Relaxed crystal structures

CsU2O6 (Imma), relaxed in r2SCAN+U:
{"group": "Imma", "cell": {"a": 7.88, "b": 7.985, "c": 11.211}, "sites": [["Cs", "4e", 0, 0.25, 0.6226], ["U", "4a", 0, 0, 0], ["U", "4c", 0.25, 0.25, 0.25], ["O", "4e", 0, 0.25, 0.318], ["O", "4e", 0, 0.25, 0.9383], ["O", "16j", 0.1863, 0.0556, 0.1228]]}

K2U3O10 (I4/mmm), relaxed in r2SCAN+U:
{"group": "I4/mmm", "cell": {"a": 4.242, "c": 24.821}, "sites": [["K", "4e", 0.5, 0.5, 0.0895], ["U", "2a", 0, 0, 0], ["U", "4e", 0, 0, 0.1752], ["O", "4c", 0, 0.5, 0], ["O", "4e", 0, 0, 0.0797], ["O", "8g", 0, 0.5, 0.1601], ["O", "4e", 0, 0, 0.2487]]}

Cs2U3Si2O13 (R-3m), relaxed in r2SCAN+U:
{"group": "R-3m", "cell": {"a": 5.884, "c": 34.453}, "sites": [["Cs", "6c", 0, 0, 0.1385], ["U", "3a", 0, 0, 0], ["U", "6c", 0, 0, 0.2641], ["Si", "6c", 0, 0, 0.4522], ["O", "3b", 0, 0, 0.5], ["O", "18h", 0.1543, 0.8457, 0.4401], ["O", "18h", 0.1638, 0.8362, 0.9645]]}

Cs2U3Ge2O13 (R-3m), relaxed in r2SCAN+U:
{"group": "R-3m", "cell": {"a": 5.986, "c": 34.951}, "sites": [["Cs", "6c", 0, 0, 0.1374], ["U", "3a", 0, 0, 0], ["U", "6c", 0, 0, 0.2668], ["Ge", "6c", 0, 0, 0.4495], ["O", "3b", 0, 0, 0.5], ["O", "18h", 0.1636, 0.8364, 0.4383], ["O", "18h", 0.163, 0.837, 0.9655]]}

Cs2U3Ti2O13 (R-3m), relaxed in r2SCAN+U:
{"group": "R-3m", "cell": {"a": 6.08, "c": 35.096}, "sites": [["Cs", "6c", 0, 0, 0.1332], ["U", "3a", 0, 0, 0], ["U", "6c", 0, 0, 0.2685], ["Ti", "6c", 0, 0, 0.4479], ["O", "3b", 0, 0, 0.5], ["O", "18h", 0.1673, 0.8327, 0.4363], ["O", "18h", 0.1612, 0.8388, 0.9658]]}

Cs2Ga2U3O13 (R-3m), relaxed in r2SCAN+U:
{"group": "R-3m", "cell": {"a": 5.945, "c": 35.146}, "sites": [["Cs", "6c", 0, 0, 0.1381], ["U", "3a", 0, 0, 0], ["U", "6c", 0, 0, 0.2662], ["Ga", "6c", 0, 0, 0.4489], ["O", "3b", 0, 0, 0.5], ["O", "18h", 0.1717, 0.8283, 0.4351], ["O", "18h", 0.1648, 0.8352, 0.966]]}

Cs2Al2U3O13 (R-3m), relaxed in r2SCAN+U:
{"group": "R-3m", "cell": {"a": 5.873, "c": 34.865}, "sites": [["Cs", "6c", 0, 0, 0.14], ["U", "3a", 0, 0, 0], ["U", "6c", 0, 0, 0.2645], ["Al", "6c", 0, 0, 0.4506], ["O", "3b", 0, 0, 0.5], ["O", "18h", 0.1669, 0.8331, 0.4365], ["O", "18h", 0.1652, 0.8348, 0.9653]]}

Cs2U3Si2O13 (R-3m), relaxed in r2SCAN:
{"group": "R-3m", "cell": {"a": 5.882, "c": 34.42}, "sites": [["Cs", "6c", 0, 0, 0.1385], ["U", "3a", 0, 0, 0], ["U", "6c", 0, 0, 0.2641], ["Si", "6c", 0, 0, 0.4522], ["O", "3b", 0, 0, 0.5], ["O", "18h", 0.1544, 0.8456, 0.44], ["O", "18h", 0.1639, 0.8361, 0.9645]]}
